Relaxed structures from a DFT study of a free-standing (101) film of 6 cation layers cut from tetragonal (P42/nmc) ZrO2; indexed on a 3.6 × 3.6 × 5.2 Å cell, bare, doped with 1 Sr for Zr and 1 O vacancy per 45 Å² cell

They can include metastable forms, forms that only their symmetry keeps from distorting, and reference structures, such as a clean host or a free molecule. Many lattices were held, and may come from another functional. Learned potentials proposed many of the starting structures, and made any amorphous part.

A film (47 O, 1 Sr and 23 Zr atoms), relaxed in r2SCAN+rVV10:
71
Lattice="7.1895 0 0 3.5947 6.3247 0 0 0 30.6" pbc="T T F"
O 3.617 0.255 7.023
O 7.193 0.257 7.026
O 8.974 3.75 7.228
O 5.379 3.757 7.226
Zr 3.588 4.699 7.844
Zr 7.181 4.7 7.844
Zr 1.762 1.448 7.964
Zr 5.358 1.429 7.962
O 3.574 2.327 8.528
O 7.168 2.33 8.529
O 5.391 5.893 8.776
O 8.985 5.884 8.786
O 3.594 4.481 9.932
O 7.181 4.482 9.933
O 1.777 1.698 10.184
O 5.373 1.697 10.184
Zr 3.574 2.594 10.779
Zr 7.167 2.595 10.779
Zr 5.377 5.718 10.834
Zr 8.971 5.715 10.846
O 3.579 0.272 11.415
O 7.175 0.272 11.415
O 5.385 3.822 11.68
O 8.979 3.823 11.685
O 3.588 2.399 12.874
O 7.178 2.399 12.875
O 5.379 5.963 13.166
O 8.973 5.971 13.177
Zr 3.576 0.523 13.752
Zr 7.181 0.523 13.752
Zr 5.38 3.664 13.758
Zr 8.975 3.658 13.778
O 3.587 4.522 14.361
O 7.174 4.522 14.36
O 1.788 1.784 14.643
O 5.382 1.786 14.646
O 3.545 0.344 15.823
O 7.219 0.345 15.822
O 5.383 3.914 16.135
O 8.977 3.906 16.108
Zr 1.789 1.591 16.734
Zr 5.384 1.658 16.716
Zr 3.583 4.788 16.697
Zr 7.184 4.788 16.696
O 3.576 2.472 17.339
O 7.191 2.472 17.339
O 8.978 6.047 17.479
O 5.38 6.069 17.652
O 3.527 4.641 18.778
O 7.239 4.643 18.777
O 5.385 1.778 19.042
O 1.79 1.841 19.241
Zr 8.979 5.884 19.51
Zr 3.627 2.757 19.727
Zr 7.145 2.759 19.728
Zr 5.384 5.839 19.786
O 5.384 3.903 20.391
O 3.727 0.347 20.476
O 7.042 0.347 20.475
O 8.975 4.179 20.654
O 3.457 2.575 21.761
O 7.309 2.574 21.762
O 5.384 6.029 21.894
Zr 3.483 0.641 22.632
Zr 7.285 0.641 22.632
Zr 8.978 3.693 22.643
Sr 5.383 3.748 22.857
O 5.384 1.198 23.195
O 3.232 5.014 23.221
O 7.534 5.013 23.223
O 1.789 1.664 23.577

A film (47 O, 1 Sr and 23 Zr atoms), relaxed in r2SCAN+rVV10:
71
Lattice="7.1895 0 0 3.5947 6.3247 0 0 0 30.8" pbc="T T F"
O 3.65 0.28 7.019
O 7.21 0.289 7.023
O 5.387 3.791 7.219
O 8.98 3.77 7.231
Zr 3.601 4.731 7.84
Zr 7.188 4.729 7.842
Zr 5.352 1.449 7.957
Zr 1.752 1.491 7.968
O 3.582 2.357 8.524
O 7.163 2.359 8.535
O 5.404 5.922 8.769
O 9.002 5.91 8.784
O 3.604 4.511 9.93
O 7.195 4.514 9.93
O 1.784 1.731 10.176
O 5.372 1.711 10.193
Zr 3.582 2.625 10.774
Zr 7.167 2.623 10.786
Zr 5.381 5.736 10.823
Zr 8.977 5.748 10.848
O 3.572 0.291 11.435
O 7.192 0.303 11.408
O 8.981 3.844 11.678
O 5.4 3.852 11.676
O 3.611 2.431 12.862
O 7.168 2.424 12.885
O 8.987 6.005 13.149
O 5.376 5.955 13.179
Zr 3.575 0.545 13.73
Zr 7.192 0.538 13.749
Zr 5.382 3.71 13.782
Zr 8.982 3.669 13.759
O 3.555 4.536 14.38
O 7.214 4.566 14.35
O 1.818 1.797 14.603
O 5.366 1.781 14.623
O 7.277 0.353 15.816
O 3.504 0.353 15.855
O 5.402 4.035 16.047
O 8.955 3.852 16.135
Zr 5.353 1.56 16.644
Zr 1.798 1.61 16.722
Zr 3.566 4.768 16.746
Zr 7.206 4.782 16.693
O 3.662 2.557 17.193
O 7.087 2.501 17.254
O 9.024 6.006 17.447
O 5.325 6.029 17.724
O 1.816 2.164 18.859
O 7.369 4.633 18.852
O 5.308 1.663 18.972
O 3.381 4.581 18.957
Zr 7.094 2.644 19.447
Zr 8.946 5.955 19.643
Zr 3.61 2.611 19.677
Zr 5.377 5.695 19.779
O 7.233 0.583 20.113
O 3.461 0.473 20.241
O 5.472 3.745 20.421
O 7.806 2.743 21.334
O 3.339 2.89 21.624
O 9.143 5.525 21.637
O 5.082 5.793 21.912
Zr 7.297 0.981 22.303
Zr 5.147 3.82 22.685
Sr 3.554 0.511 22.85
Zr 8.953 3.723 22.868
O 5.606 1.822 22.982
O 7.049 4.408 23.383
O 1.462 1.771 23.535
O 3.541 4.258 23.781

A film (47 O, 1 Sr and 23 Zr atoms), relaxed in r2SCAN+rVV10:
71
Lattice="7.1895 0 0 3.5947 6.3247 0 0 0 30.8" pbc="T T F"
O 3.589 0.257 7.002
O 7.146 0.253 6.996
O 8.984 3.744 7.204
O 5.391 3.76 7.197
Zr 3.592 4.699 7.82
Zr 7.181 4.699 7.819
Zr 5.409 1.421 7.933
Zr 1.817 1.459 7.939
O 3.603 2.332 8.502
O 7.192 2.325 8.504
O 5.378 5.896 8.745
O 8.977 5.881 8.765
O 3.594 4.482 9.909
O 7.174 4.481 9.906
O 1.803 1.701 10.156
O 5.394 1.692 10.164
Zr 3.602 2.594 10.757
Zr 7.19 2.593 10.756
Zr 5.393 5.717 10.8
Zr 8.987 5.722 10.826
O 3.588 0.268 11.396
O 7.197 0.272 11.393
O 5.389 3.827 11.656
O 8.98 3.822 11.657
O 3.602 2.399 12.847
O 7.175 2.4 12.85
O 8.987 5.978 13.149
O 5.391 5.944 13.154
Zr 3.58 0.52 13.736
Zr 7.202 0.52 13.733
Zr 5.392 3.687 13.738
Zr 8.987 3.655 13.74
O 3.58 4.516 14.349
O 7.203 4.521 14.346
O 1.798 1.795 14.603
O 5.384 1.776 14.608
O 3.482 0.334 15.812
O 7.298 0.328 15.797
O 8.993 3.863 16.112
O 5.389 3.968 16.088
Zr 5.383 1.658 16.635
Zr 1.796 1.609 16.718
Zr 3.576 4.772 16.699
Zr 7.218 4.761 16.7
O 7.149 2.492 17.233
O 3.63 2.497 17.279
O 8.991 6.058 17.365
O 5.362 6.05 17.717
O 3.352 4.607 18.85
O 7.442 4.579 18.793
O 5.416 1.735 18.985
O 1.776 2.079 19.067
Zr 9.003 5.965 19.446
Zr 3.663 2.663 19.7
Zr 7.112 2.711 19.669
Zr 5.315 5.865 19.78
O 3.588 0.512 20.136
O 5.37 3.915 20.314
O 7.155 0.471 20.363
O 8.704 5.171 21.299
O 7.495 2.732 21.631
O 3.279 2.652 21.685
O 5.508 6.122 21.925
Zr 3.902 0.219 22.316
Zr 7.407 0.739 22.698
Zr 9.001 3.731 22.872
Sr 5.367 3.765 22.867
O 5.447 1.297 22.992
O 3.328 5.078 23.357
O 7.484 4.973 23.546
O 1.373 1.919 23.804

A film (47 O, 1 Sr and 23 Zr atoms), relaxed in r2SCAN+rVV10:
71
Lattice="7.1895 0 0 3.5947 6.3247 0 0 0 30.6" pbc="T T F"
O 3.631 0.219 7.029
O 7.213 0.218 7.021
O 5.475 3.714 7.229
O 9.063 3.713 7.231
Zr 3.667 4.664 7.849
Zr 7.26 4.663 7.845
Zr 1.918 1.41 7.968
Zr 5.511 1.402 7.96
O 3.689 2.298 8.522
O 7.283 2.285 8.542
O 9.048 5.85 8.782
O 5.443 5.855 8.78
O 3.662 4.443 9.939
O 7.252 4.447 9.929
O 1.896 1.663 10.19
O 5.475 1.659 10.186
Zr 3.689 2.559 10.784
Zr 7.277 2.556 10.787
Zr 5.478 5.679 10.841
Zr 9.068 5.684 10.836
O 3.68 0.223 11.438
O 7.272 0.247 11.396
O 5.476 3.786 11.687
O 9.046 3.788 11.686
O 3.688 2.361 12.862
O 7.247 2.36 12.898
O 5.462 5.926 13.165
O 9.082 5.932 13.18
Zr 7.278 0.478 13.743
Zr 3.675 0.481 13.768
Zr 5.471 3.617 13.776
Zr 9.069 3.647 13.767
O 7.266 4.516 14.328
O 3.68 4.461 14.392
O 1.921 1.746 14.608
O 5.409 1.748 14.689
O 7.327 0.318 15.77
O 3.61 0.285 15.894
O 9.035 3.872 16.082
O 5.509 3.916 16.162
Zr 1.861 1.57 16.647
Zr 7.305 4.726 16.721
Zr 3.677 4.756 16.73
Zr 5.445 1.611 16.776
O 7.287 2.439 17.332
O 3.629 2.509 17.258
O 9.202 5.986 17.51
O 5.247 6.095 17.705
O 7.27 4.885 18.788
O 3.599 4.552 18.881
O 5.236 1.592 19.083
O 2.199 1.558 19.499
Zr 9.104 5.826 19.595
Zr 5.603 5.863 19.739
Sr 7.306 2.639 19.815
Zr 3.751 2.755 19.871
O 5.434 3.954 20.606
O 7.127 0.241 20.701
O 3.952 0.038 20.852
O 9.183 4.025 20.887
O 3.911 2.496 22.002
O 5.485 5.888 22.139
O 7.084 2.557 22.28
Zr 5.479 3.913 22.597
Zr 3.662 0.532 22.801
Zr 7.351 0.581 22.755
Zr 9.064 3.611 22.84
O 3.58 4.7 23.391
O 7.423 4.775 23.414
O 5.51 0.704 23.535
O 1.947 1.641 23.579

A film (47 O, 1 Sr and 23 Zr atoms), relaxed in r2SCAN+rVV10:
71
Lattice="7.1895 0 0 3.5947 6.3247 0 0 0 30.6" pbc="T T F"
O 3.671 0.262 7.024
O 7.267 0.258 7.025
O 5.43 3.754 7.228
O 9.029 3.757 7.228
Zr 3.642 4.704 7.843
Zr 7.237 4.704 7.846
Zr 1.807 1.443 7.965
Zr 5.401 1.447 7.962
O 3.623 2.329 8.54
O 7.219 2.335 8.521
O 5.452 5.892 8.782
O 9.04 5.893 8.779
O 3.646 4.488 9.929
O 7.241 4.483 9.936
O 1.822 1.702 10.188
O 5.43 1.7 10.183
Zr 3.628 2.597 10.785
Zr 7.22 2.599 10.78
Zr 5.425 5.719 10.842
Zr 9.025 5.723 10.834
O 3.632 0.285 11.396
O 7.224 0.264 11.437
O 5.426 3.826 11.684
O 9.044 3.827 11.683
O 3.657 2.4 12.896
O 7.217 2.401 12.86
O 5.441 5.965 13.164
O 9.011 5.971 13.178
Zr 3.626 0.518 13.74
Zr 7.228 0.523 13.766
Zr 5.431 3.657 13.774
Zr 9.022 3.686 13.764
O 3.636 4.555 14.326
O 7.223 4.501 14.389
O 1.792 1.785 14.606
O 5.495 1.788 14.687
O 3.576 0.358 15.768
O 7.295 0.323 15.893
O 9.057 3.911 16.079
O 5.394 3.956 16.158
Zr 1.853 1.608 16.646
Zr 3.598 4.764 16.716
Zr 7.226 4.795 16.727
Zr 5.458 1.649 16.774
O 3.616 2.479 17.33
O 7.273 2.549 17.253
O 8.891 6.025 17.507
O 5.658 6.133 17.703
O 3.633 4.926 18.786
O 7.309 4.589 18.878
O 5.668 1.632 19.08
O 1.517 1.601 19.49
Zr 8.988 5.866 19.591
Zr 5.297 5.905 19.736
Sr 3.598 2.68 19.813
Zr 7.153 2.794 19.868
O 5.471 3.996 20.602
O 3.778 0.282 20.698
O 6.953 0.082 20.848
O 8.913 4.066 20.886
O 6.995 2.538 21.999
O 5.42 5.93 22.136
O 3.822 2.599 22.279
Zr 5.426 3.955 22.594
Zr 3.554 0.623 22.752
Zr 7.243 0.574 22.798
Zr 9.03 3.654 22.837
O 7.325 4.743 23.388
O 3.482 4.817 23.41
O 5.395 0.745 23.531
O 1.768 1.683 23.576

A film (47 O, 1 Sr and 23 Zr atoms), relaxed in r2SCAN+rVV10:
71
Lattice="7.1895 0 0 3.5947 6.3247 0 0 0 30.6" pbc="T T F"
O 3.48 0.245 7.02
O 7.055 0.243 7.026
O 5.303 3.75 7.218
O 8.905 3.731 7.23
Zr 3.505 4.685 7.841
Zr 7.093 4.69 7.844
Zr 1.744 1.445 7.968
Zr 5.34 1.412 7.954
O 3.529 2.313 8.537
O 7.108 2.325 8.517
O 5.296 5.877 8.774
O 8.877 5.873 8.78
O 3.493 4.472 9.925
O 7.1 4.47 9.938
O 1.713 1.695 10.173
O 5.326 1.67 10.19
Zr 3.526 2.58 10.782
Zr 7.108 2.583 10.778
Zr 5.312 5.696 10.828
Zr 8.903 5.707 10.843
O 7.121 0.245 11.439
O 3.5 0.276 11.395
O 5.287 3.815 11.674
O 8.911 3.799 11.684
O 3.547 2.39 12.891
O 7.062 2.394 12.857
O 8.884 5.957 13.148
O 5.332 5.91 13.189
Zr 7.118 0.503 13.737
Zr 3.506 0.511 13.751
Zr 5.306 3.656 13.786
Zr 8.91 3.65 13.755
O 3.482 4.536 14.347
O 7.138 4.464 14.436
O 5.339 1.732 14.644
O 1.68 1.78 14.587
O 3.426 0.341 15.789
O 7.213 0.324 15.83
O 5.253 3.897 16.09
O 8.97 3.793 16.211
Zr 1.684 1.594 16.697
Zr 5.316 1.58 16.678
Zr 7.12 4.746 16.726
Zr 3.512 4.798 16.743
O 7.047 2.484 17.261
O 8.896 6.021 17.424
O 3.552 2.321 17.498
O 5.375 6.005 17.577
O 3.684 4.564 18.856
O 7.025 4.565 18.86
O 1.587 1.767 19.006
O 5.361 1.961 19.417
Zr 3.413 2.622 19.649
Zr 5.326 5.852 19.62
Sr 8.943 5.893 19.801
Zr 7.123 2.797 19.897
O 9.019 3.659 20.614
O 3.226 0.535 20.695
O 0.253 0.432 20.86
O 5.492 4.257 20.894
O 3.669 2.693 21.965
O 7.19 2.764 22.074
O 8.866 5.737 22.292
Zr 9.162 3.645 22.577
Zr 3.64 0.627 22.749
Zr 7.073 0.603 22.821
Zr 5.401 3.719 22.821
O 1.778 1.496 23.384
O 3.726 4.873 23.413
O 6.575 5.183 23.511
O 5.391 1.645 23.58

A film (47 O, 1 Sr and 23 Zr atoms), relaxed in r2SCAN+rVV10:
71
Lattice="7.1895 0 0 3.5947 6.3247 0 0 0 30.8" pbc="T T F"
O 3.748 0.292 6.987
O 7.175 0.359 7.102
O 5.332 3.865 7.225
O 8.967 3.796 7.281
Zr 3.586 4.762 7.869
Zr 7.145 4.789 7.889
Zr 5.287 1.447 7.963
Zr 1.649 1.595 8.019
O 7.091 2.476 8.534
O 3.537 2.346 8.592
O 8.95 5.933 8.841
O 5.449 6.004 8.786
O 3.657 4.548 9.916
O 7.124 4.575 10.015
O 1.688 1.787 10.206
O 5.357 1.75 10.24
Zr 3.54 2.661 10.825
Zr 7.105 2.687 10.806
Zr 5.337 5.776 10.861
Zr 8.905 5.843 10.89
O 3.518 0.411 11.42
O 7.141 0.287 11.513
O 9.031 3.913 11.648
O 5.286 3.898 11.779
O 7.229 2.493 12.829
O 3.49 2.469 12.991
O 8.883 6.019 13.171
O 5.379 6.055 13.294
Zr 8.921 3.739 13.683
Zr 7.138 0.617 13.78
Zr 3.571 0.595 13.864
Zr 5.292 3.769 13.91
O 7.168 4.58 14.436
O 3.46 4.66 14.443
O 5.486 1.802 14.573
O 1.541 1.959 14.761
O 7.154 0.422 15.949
O 3.555 0.743 15.923
O 5.138 3.706 16.168
Zr 5.412 1.624 16.722
Zr 1.699 1.587 16.795
O 2.188 3.549 16.828
Sr 7.236 4.746 16.895
Zr 3.654 4.899 16.946
O 5.321 6.035 17.656
O 7.079 2.337 17.798
O 9.146 6.093 17.865
O 4.23 2.115 18.238
O 3.782 4.672 19.168
O 1.853 1.657 19.305
O 7.051 4.715 19.344
Zr 5.412 5.961 19.741
Zr 7.322 2.709 19.942
Zr 8.986 5.753 19.868
Zr 3.572 2.687 20.006
O 6.957 0.645 20.443
O 3.831 0.597 20.594
O 9.035 3.823 20.609
O 5.444 3.163 20.811
O 5.359 5.78 21.781
O 7.582 2.468 22.119
O 3.33 2.498 22.193
O 9.055 5.756 22.177
Zr 3.506 0.454 22.762
Zr 7.321 0.498 22.76
Zr 5.393 3.523 22.849
Zr 9.033 3.86 22.803
O 5.447 1.6 23.503
O 7.105 4.639 23.48
O 3.735 4.623 23.553
O 1.829 0.945 23.813

A film (47 O, 1 Sr and 23 Zr atoms), relaxed in r2SCAN+rVV10:
71
Lattice="7.1895 0 0 3.5947 6.3247 0 0 0 31" pbc="T T F"
O 6.733 6.186 7.023
O 7.24 0.422 7.135
O 9.235 3.704 7.241
O 5.451 3.64 7.637
Zr 1.982 1.25 7.928
Zr 7.467 4.57 7.988
Zr 3.655 4.786 8.029
Zr 5.771 1.598 8.23
O 9.041 5.9 8.732
O 3.718 1.829 8.817
O 7.548 2.477 8.778
O 5.029 6.062 9.187
O 3.219 4.169 9.943
O 7.239 4.719 10.038
O 5.746 1.621 10.326
O 1.909 1.723 10.923
Zr 9.161 5.705 10.895
Zr 3.872 2.486 10.97
Zr 7.398 2.831 11.032
Zr 5.675 5.932 11.171
O 3.947 0.42 11.707
O 5.431 3.896 11.651
O 3.677 6.111 11.854
O 8.675 4.113 12.126
O 6.847 2.193 12.876
O 3.64 2.644 13.08
O 5.692 5.986 13.362
Zr 5.533 3.738 13.788
Zr 7.383 0.517 13.968
O 9.032 6.025 13.988
Zr 3.735 0.836 14.149
Zr 9.187 3.874 14.204
O 1.734 1.826 14.674
O 7.218 4.268 14.706
O 3.895 4.689 14.759
O 5.353 2.088 14.978
O 7.229 0.584 16.111
O 3.548 0.79 16.208
O 2.087 3.655 16.423
Zr 1.724 1.623 16.967
Zr 5.502 1.661 17.009
Sr 7.12 4.772 17.088
Zr 3.527 4.974 17.134
O 4.852 3.504 17.253
O 9.055 6.12 17.812
O 7.262 2.443 17.962
O 5.152 6.015 17.966
O 2.562 1.714 18.877
O 3.16 4.576 19.236
O 5.232 1.812 19.428
O 7.345 4.877 19.513
Zr 9.007 6.098 19.926
Zr 5.556 6.141 20.006
Zr 7.001 2.861 20.11
Zr 3.565 2.841 20.233
O 7.378 0.765 20.363
O 5.305 4.09 20.732
O 3.596 0.647 21.02
O 8.823 3.146 21.098
O 9.423 5.623 21.888
O 6.561 2.484 22.239
O 5.217 6.041 22.3
O 3.771 2.763 22.385
Zr 5.319 4.102 22.881
Zr 6.962 0.631 22.986
Zr 3.42 0.737 23.087
Zr 9.08 3.818 23.054
O 7.226 4.831 23.505
O 1.733 1.821 23.775
O 3.56 4.78 23.911
O 5.216 0.918 23.977

A film (47 O, 1 Sr and 23 Zr atoms), relaxed in r2SCAN+rVV10:
71
Lattice="7.1895 0 0 3.5947 6.3247 0 0 0 30.8" pbc="T T F"
O 3.419 0.319 7.007
O 7.107 0.346 7.081
O 8.957 3.852 7.247
O 5.332 3.809 7.252
Zr 3.535 4.766 7.865
Zr 7.134 4.792 7.88
Zr 1.811 1.48 7.98
Zr 5.426 1.567 7.987
O 7.176 2.452 8.522
O 3.575 2.374 8.584
O 5.349 5.948 8.823
O 8.861 5.993 8.786
O 3.528 4.567 9.923
O 7.116 4.564 9.997
O 1.748 1.758 10.205
O 5.399 1.784 10.212
Zr 3.569 2.668 10.82
Zr 7.184 2.673 10.79
Zr 8.945 5.824 10.841
Zr 5.361 5.786 10.888
O 3.557 0.398 11.407
O 7.155 0.314 11.492
O 8.996 3.896 11.645
O 5.242 3.912 11.766
O 7.19 2.508 12.825
O 3.478 2.459 12.981
O 8.911 6.008 13.15
O 5.389 6.074 13.268
Zr 8.929 3.742 13.678
Zr 3.603 0.578 13.84
Zr 7.147 0.623 13.768
Zr 5.307 3.757 13.893
O 7.172 4.597 14.417
O 3.475 4.654 14.429
O 5.477 1.79 14.56
O 1.509 1.977 14.758
O 7.153 0.416 15.935
O 3.548 0.745 15.901
O 5.148 3.702 16.15
Zr 5.412 1.62 16.709
Zr 1.702 1.588 16.781
O 2.19 3.552 16.811
Sr 7.239 4.747 16.88
Zr 3.661 4.895 16.926
O 5.323 6.033 17.64
O 7.078 2.335 17.785
O 9.148 6.094 17.851
O 4.218 2.116 18.214
O 3.784 4.671 19.152
O 1.855 1.654 19.29
O 7.055 4.714 19.329
Zr 5.415 5.958 19.725
Zr 7.325 2.707 19.926
Zr 8.991 5.75 19.853
Zr 3.573 2.686 19.989
O 6.961 0.643 20.429
O 3.837 0.596 20.578
O 9.037 3.819 20.593
O 5.447 3.16 20.791
O 5.362 5.776 21.765
O 7.582 2.468 22.105
O 3.333 2.498 22.174
O 9.061 5.752 22.161
Zr 3.518 0.457 22.746
Zr 7.329 0.494 22.739
Zr 5.398 3.524 22.831
Zr 9.037 3.857 22.788
O 5.443 1.598 23.483
O 3.74 4.621 23.537
O 7.109 4.639 23.464
O 1.836 0.946 23.793
